Relaxed structures from a DFT study of the bcc Mo(110) / Pnma Rh2Si(010) junction

They can include metastable forms and reference structures, such as a clean host or a free molecule. Learned potentials proposed many of the starting structures, and made any amorphous part.

The stack (30 Mo, 20 Rh and 10 Si atoms), relaxed in r2SCAN under constraints:
60
Lattice="5.4587 0 0 0 7.54 0 0 0 33" pbc="T T F"
Mo 0.91 1.257 6.5
Mo 3.639 1.257 6.5
Mo 0 3.77 6.5
Mo 2.729 3.77 6.5
Mo 1.82 6.283 6.5
Mo 4.549 6.283 6.5
Mo 0 0 8.75
Mo 2.729 0 8.75
Mo 1.82 2.513 8.75
Mo 4.549 2.513 8.75
Mo 0.91 5.027 8.75
Mo 3.639 5.027 8.75
Mo 0.911 1.258 11.004
Mo 3.642 1.257 10.993
Mo 0 3.771 10.989
Mo 2.727 3.769 11.007
Mo 1.82 6.285 10.985
Mo 4.549 6.283 11.005
Mo 0.015 0.002 13.234
Mo 1.827 2.514 13.237
Mo 4.545 2.508 13.248
Mo 3.619 5.036 13.229
Mo 2.732 0.006 13.26
Mo 0.902 5.031 13.257
Mo 5.389 3.757 15.424
Mo 3.701 1.227 15.497
Mo 0.96 1.301 15.525
Mo 2.713 3.8 15.487
Mo 1.786 6.287 15.518
Mo 4.534 6.278 15.466
Rh 3.441 5.348 17.647
Rh 0.002 7.411 17.609
Si 2.464 0.054 17.66
Si 5.047 2.32 17.683
Rh 2.619 2.472 17.695
Rh 0.773 4.575 17.675
Rh 3.73 0.771 19.61
Rh 4.45 3.618 19.606
Si 4.841 6.029 19.617
Rh 1.732 6.351 19.613
Rh 0.953 1.603 19.653
Si 2.088 3.91 19.65
Si 2.369 0.131 21.56
Si 5.097 2.267 21.562
Rh 2.726 2.555 21.561
Rh 0.718 4.554 21.552
Rh 3.445 5.386 21.554
Rh 5.445 7.364 21.567
Rh 3.732 0.796 23.49
Rh 1.003 1.595 23.49
Rh 4.472 3.602 23.49
Si 2.088 3.896 23.49
Si 4.817 6.035 23.49
Rh 1.743 6.329 23.49
Si 2.376 0.126 25.425
Si 5.105 2.265 25.425
Rh 2.72 2.559 25.425
Rh 0.731 4.566 25.425
Rh 3.46 5.365 25.425
Rh 5.449 7.372 25.425

One of the parted halves (30 Mo atoms), relaxed in r2SCAN with the first 12 atoms held:
30
Lattice="5.4587 0 0 0 7.54 0 0 0 33" pbc="T T F"
Mo 0.91 1.257 6.5
Mo 3.639 1.257 6.5
Mo 0 3.77 6.5
Mo 2.729 3.77 6.5
Mo 1.82 6.283 6.5
Mo 4.549 6.283 6.5
Mo 0 0 8.75
Mo 2.729 0 8.75
Mo 1.82 2.513 8.75
Mo 4.549 2.513 8.75
Mo 0.91 5.027 8.75
Mo 3.639 5.027 8.75
Mo 0.91 1.257 10.998
Mo 3.639 1.257 10.998
Mo 0 3.77 10.998
Mo 2.73 3.77 10.998
Mo 1.819 6.283 10.998
Mo 4.549 6.284 10.998
Mo 0 0 13.254
Mo 2.729 0 13.254
Mo 1.82 2.514 13.254
Mo 4.549 2.514 13.254
Mo 0.91 5.027 13.254
Mo 3.639 5.027 13.254
Mo 0.91 1.257 15.405
Mo 3.639 1.257 15.406
Mo 0 3.77 15.406
Mo 2.729 3.77 15.404
Mo 1.82 6.284 15.405
Mo 4.549 6.284 15.405

One of the parted halves (20 Rh and 10 Si atoms), relaxed in r2SCAN with the first 12 atoms held:
30
Lattice="5.4587 0 0 0 7.54 0 0 0 33" pbc="T T F"
Rh 3.732 0.796 23.49
Rh 1.003 1.595 23.49
Rh 4.472 3.602 23.49
Si 2.088 3.896 23.49
Si 4.817 6.035 23.49
Rh 1.743 6.329 23.49
Si 2.376 0.126 25.425
Si 5.105 2.265 25.425
Rh 2.72 2.559 25.425
Rh 0.731 4.566 25.425
Rh 3.46 5.365 25.425
Rh 5.449 7.372 25.425
Si 2.426 0.02 17.731
Rh 2.769 2.421 17.658
Si 5.154 2.371 17.73
Rh 0.04 7.512 17.656
Rh 0.734 4.51 17.781
Rh 3.464 5.419 17.778
Rh 3.734 0.795 19.647
Rh 1.004 1.598 19.646
Si 2.106 3.872 19.562
Si 4.835 6.061 19.559
Rh 4.45 3.594 19.66
Rh 1.721 6.339 19.658
Si 2.377 0.129 21.57
Si 5.107 2.262 21.57
Rh 2.717 2.567 21.563
Rh 0.732 4.541 21.552
Rh 3.461 5.391 21.551
Rh 5.446 7.364 21.562
